Relaxed structures from a DFT study of the reaction P-O + NH3 → P-NH2 + H-O of one molecule with one P-O bond in borophosphosilicate glass with three B and two P to 14 Si (modelled as Si28B6P4O75)

They can include metastable forms, forms that only their symmetry keeps from distorting, and reference structures, such as a clean host or a free molecule. Many lattices were held, and may come from another functional. Learned potentials proposed many of the starting structures, and made any amorphous part.

A cell of the film with the gas or its products, at a minimum along the reaction's path (6 B, 3 H, 1 N, 75 O, 4 P and 28 Si atoms), relaxed in r2SCAN+rVV10:
117
Lattice="11.586 -0.1033 0.2494 -0.1051 11.793 0.2544 0.2481 0.2535 11.7058" pbc="T T T"
O 8.349 1.19 0.431
Si 7.215 2.366 0.45
O 0.029 9.665 0.439
Si 1.859 6.941 0.672
O 2.203 8.564 0.725
O 0.307 6.753 1.018
O 1.939 11.036 0.964
O 5.846 1.762 1.085
O 9.595 8.026 1.068
Si 5.475 10.287 1.187
O 7.067 10.627 1.236
O 7.743 3.625 1.301
B 6.037 7.618 1.3
O 5.267 8.732 1.548
O 0.118 0.952 1.623
O 9.547 5.454 1.748
O 2.762 6.21 1.819
Si 10.391 6.812 1.8
Si 1.446 0.092 1.974
O 10.016 2.865 2.25
Si 8.934 4.075 2.311
O 6.24 6.769 2.349
O 4.825 11.269 2.309
O 2.593 1.135 2.358
Si 5.537 0.941 2.453
Si 10.538 1.449 2.824
O 9.401 0.283 2.935
O 6.894 0.871 3.294
B 3.189 1.704 3.434
O 4.55 1.759 3.44
Si 2.757 6.213 3.449
O 10.6 7.282 3.379
O 0.993 10.869 3.428
O 8.323 4.284 3.786
O 1.417 7.102 3.842
Si 5.741 7.052 3.886
Si 8.175 0.232 3.998
O 4.128 6.874 3.985
O 2.572 4.793 4.168
O 11.328 5.047 4.323
O 11.027 1.722 4.362
P 11.518 6.492 4.379
O 6.091 8.544 4.364
O 2.496 2.236 4.471
B 1.4 10.489 4.673
O 6.565 6.027 4.81
O 7.749 10.53 4.754
Si 7.56 4.795 5.113
O 2.66 10.808 5.103
O 8.608 1.179 5.247
Si 2.796 3.624 5.26
Si 6.514 9.702 5.394
O 0.484 9.808 5.422
O 5.269 10.73 5.597
Si 10.087 1.669 5.679
O 6.698 3.572 5.702
O 4.332 3.773 5.74
O 11.213 7.167 5.739
B 5.486 3.161 6.157
O 8.658 5.222 6.249
Si 0.367 8.469 6.312
Si 3.792 10.751 6.269
O 10.062 3.024 6.526
O 1.798 3.612 6.543
O 10.705 0.507 6.655
O 1.846 8.018 6.716
O 6.984 9.027 6.787
O 3.699 0.239 6.964
O 5.474 2.127 7.038
O 3.701 9.42 7.164
Si 9.411 4.264 7.327
B 2.861 8.43 7.544
O 10.964 8.582 7.795
O 0.878 1.438 7.88
Si 4.355 1.368 7.923
Si 1.715 2.857 7.98
P 11.081 0.632 8.168
O 10.6 5.004 8.162
Si 7.319 9.302 8.34
O 3.182 2.365 8.433
O 8.299 3.745 8.384
O 8.802 9.963 8.467
O 1.13 6.041 8.559
O 3.09 7.806 8.715
Si 10.33 9.601 8.843
O 11.271 10.95 8.812
O 5.783 4.431 8.857
O 6.155 10.261 8.916
O 10.061 1.25 9.014
O 3.573 5.251 8.986
O 0.93 3.752 9.078
O 5.108 0.756 9.204
O 7.343 7.935 9.195
B 4.884 5.371 9.296
Si 2.493 6.437 9.331
P 11.546 4.963 9.448
Si 7.256 4.191 9.513
H 9.981 2.717 9.934
O 5.301 6.449 10.045
Si 5.908 11.373 10.061
O 7.738 5.582 10.231
Si 6.83 6.928 10.341
O 10.437 8.934 10.3
O 2.068 10.257 10.345
N 10.323 3.57 10.401
O 7.397 11.836 10.517
O 7.132 3.063 10.647
O 11.243 5.756 10.66
H 9.592 4.16 10.791
O 2.442 6.595 10.938
H 10.904 3.283 11.189
O 5.17 10.805 11.394
O 6.845 7.642 11.782
Si 10.387 9.465 11.815
P 1.785 10.08 11.758
O 9.594 10.864 11.808
Si 8.239 11.715 11.895

A cell of the film with the gas or its products, at a minimum along the reaction's path (6 B, 3 H, 1 N, 75 O, 4 P and 28 Si atoms), relaxed in r2SCAN+rVV10:
117
Lattice="11.586 -0.1033 0.2494 -0.1051 11.793 0.2544 0.2481 0.2535 11.7058" pbc="T T T"
Si 7.626 2.316 0.333
H 10.121 2.673 0.314
O -0.064 9.564 0.382
O 8.483 0.887 0.503
Si 1.89 6.933 0.667
O 2.129 8.566 0.761
O 1.806 11.057 0.758
O 6.152 1.59 0.876
O 0.334 6.589 0.888
O 9.597 7.772 0.935
Si 5.364 10.225 1.194
O 6.981 10.409 1.234
B 5.942 7.638 1.385
O 7.684 3.447 1.539
O 5.079 8.688 1.618
O 0.101 0.947 1.685
O 9.632 5.256 1.74
Si 10.43 6.635 1.734
Si 1.481 0.112 1.838
O 2.794 6.23 1.82
O 2.65 1.171 2.079
O 4.787 11.311 2.24
Si 5.652 0.963 2.252
Si 8.9 3.987 2.438
O 6.221 6.811 2.434
O 9.991 2.783 2.529
O 9.424 0.166 3.027
Si 10.549 1.337 2.973
B 3.279 1.763 3.131
O 4.625 1.917 3.084
O 6.856 0.745 3.3
O 10.647 7.198 3.272
O 1.184 10.849 3.29
Si 2.768 6.221 3.45
O 1.43 7.103 3.838
O 8.322 4.423 3.866
Si 8.147 0.175 4.026
O 4.094 6.91 4.041
Si 5.705 7.096 3.96
O 2.603 4.779 4.118
O 2.578 2.212 4.213
P 11.522 6.553 4.403
O 6.036 8.592 4.431
O 11.056 1.524 4.524
O 11.325 5.119 4.564
B 1.585 10.601 4.563
O 6.497 6.075 4.913
O 7.805 10.481 4.858
O 2.841 10.949 4.964
Si 2.861 3.531 5.107
O 8.537 1.195 5.24
Si 7.54 4.88 5.184
O 0.674 10.008 5.389
Si 6.541 9.695 5.481
O 4.378 3.654 5.638
O 11.185 7.439 5.626
O 5.368 10.793 5.716
Si 10.002 1.627 5.757
O 6.745 3.628 5.807
B 5.532 3.159 6.19
Si 0.367 8.688 6.243
Si 3.843 10.852 6.238
O 8.657 5.341 6.282
O 1.845 3.455 6.378
O 9.994 3.053 6.478
O 1.738 8.091 6.821
O 3.705 0.338 6.923
O 10.454 0.512 6.873
O 6.977 8.959 6.855
O 5.521 2.185 7.14
O 3.61 9.521 7.097
Si 9.483 4.361 7.266
B 2.844 8.501 7.52
O 10.887 8.898 7.628
O 0.886 1.358 7.796
Si 1.726 2.766 7.834
O 10.835 5.112 7.84
Si 4.369 1.399 7.951
P 11.021 0.732 8.31
O 3.168 2.385 8.428
Si 7.258 9.284 8.411
O 8.543 3.965 8.508
O 1.26 6.162 8.617
O 3.251 7.821 8.621
O 8.708 10 8.574
O 0.875 3.748 8.823
O 5.947 4.509 8.847
Si 10.258 9.675 8.861
O 6.052 10.228 8.92
O 3.678 5.248 8.956
P 11.714 5.031 9.128
O 11.094 11.074 9.08
O 5.04 0.725 9.239
O 10.218 1.586 9.177
B 4.995 5.368 9.307
Si 2.695 6.495 9.331
O 7.32 7.937 9.294
Si 7.393 4.254 9.592
O 5.312 6.425 10.13
Si 5.825 11.325 10.091
O 10.484 8.769 10.179
O 1.965 10.043 10.258
O 11.011 5.277 10.38
O 7.759 5.625 10.415
H 9.841 2.643 10.512
Si 6.824 6.944 10.46
O 7.209 3.039 10.604
O 7.316 11.754 10.553
O 2.547 6.652 10.919
H 9.801 4.173 11.14
N 9.629 3.185 11.366
O 5.068 10.708 11.388
Si 10.34 9.251 11.714
P 1.684 10.009 11.685
O 9.434 10.557 11.687
O 6.774 7.703 11.872
Si 8.164 11.509 11.917

A cell of the film after the reaction (6 B, 3 H, 1 N, 75 O, 4 P and 28 Si atoms), relaxed in r2SCAN+rVV10:
117
Lattice="11.586 -0.1033 0.2494 -0.1051 11.793 0.2544 0.2481 0.2535 11.7058" pbc="T T T"
O 8.266 1.182 0.458
Si 7.137 2.372 0.497
O 0.004 9.77 0.459
Si 1.896 7.037 0.766
O 0.315 6.754 0.943
O 1.938 11.139 0.926
O 2.136 8.666 0.982
O 9.62 8.05 1.078
O 5.785 1.767 1.174
Si 5.449 10.238 1.165
O 7.041 10.582 1.219
O 7.69 3.64 1.327
B 6.038 7.557 1.284
O 5.256 8.673 1.491
O 0.123 1.012 1.575
O 9.55 5.48 1.755
Si 10.417 6.827 1.8
O 2.759 6.217 1.873
Si 1.451 0.168 1.955
O 9.986 2.876 2.182
Si 8.912 4.098 2.293
O 4.801 11.209 2.298
O 2.595 1.208 2.359
O 6.238 6.748 2.368
Si 5.514 0.868 2.496
Si 10.517 1.466 2.766
O 9.417 0.262 2.86
O 6.905 0.78 3.274
O 10.657 7.303 3.372
O 0.992 10.935 3.403
B 3.187 1.667 3.493
Si 2.759 6.182 3.496
O 4.546 1.621 3.558
O 8.355 4.289 3.793
Si 8.2 0.124 3.927
Si 5.743 7.027 3.905
O 1.443 7.099 3.881
O 4.142 6.793 4.039
O 2.525 4.754 4.178
O 10.987 1.738 4.305
O 11.313 5.073 4.364
P 11.537 6.513 4.409
O 6.018 8.532 4.383
O 2.483 2.202 4.523
O 7.802 10.401 4.631
B 1.472 10.539 4.621
O 6.607 6.035 4.829
O 2.745 10.903 4.984
Si 7.551 4.761 5.11
O 8.623 0.996 5.229
Si 2.756 3.606 5.287
Si 6.537 9.695 5.36
O 0.623 9.819 5.407
O 5.369 10.827 5.531
Si 10.075 1.57 5.627
O 6.643 3.526 5.602
O 4.288 3.777 5.766
O 11.255 7.214 5.758
B 5.451 3.151 6.137
Si 3.869 10.825 6.161
O 8.596 5.118 6.32
Si 0.468 8.495 6.322
O 9.927 2.901 6.488
O 10.831 0.447 6.56
O 1.742 3.614 6.561
O 1.942 8.022 6.729
O 7.005 9.055 6.769
O 3.704 0.259 6.916
O 5.456 2.145 7.049
O 3.809 9.448 6.965
Si 9.213 4.041 7.369
B 3.023 8.465 7.459
O 11.022 8.649 7.761
Si 4.327 1.379 7.912
O 0.811 1.461 7.946
Si 1.666 2.865 7.999
P 11.051 0.599 8.101
O 8.024 3.532 8.334
Si 7.312 9.29 8.337
O 3.137 2.363 8.427
O 10.38 4.611 8.37
O 8.811 9.912 8.497
O 3.407 7.904 8.622
O 9.91 1.196 8.798
O 11.261 10.961 8.847
O 5.6 4.358 8.927
O 1.1 6.805 8.895
Si 10.351 9.585 8.853
O 6.156 10.27 8.897
O 0.878 3.799 9.074
O 3.429 5.353 9.052
O 5.057 0.741 9.194
O 7.288 7.92 9.188
B 4.759 5.356 9.341
Si 2.599 6.738 9.42
Si 7.108 4.102 9.525
H 0.41 6.477 9.547
P 11.042 4.282 9.761
H 9.981 2.28 10.04
Si 5.876 11.368 10.046
O 7.676 5.519 10.112
O 5.257 6.42 10.066
Si 6.796 6.874 10.31
O 10.481 8.924 10.315
O 2.122 10.109 10.425
N 10.159 3.171 10.528
O 7.353 11.854 10.515
O 11.184 5.455 10.638
O 6.965 3.042 10.715
O 2.666 6.889 11.03
O 5.145 10.783 11.376
H 10.383 3.08 11.516
O 6.863 7.534 11.782
Si 10.387 9.497 11.818
P 1.782 10.107 11.838
O 9.555 10.875 11.768
Si 8.188 11.711 11.893
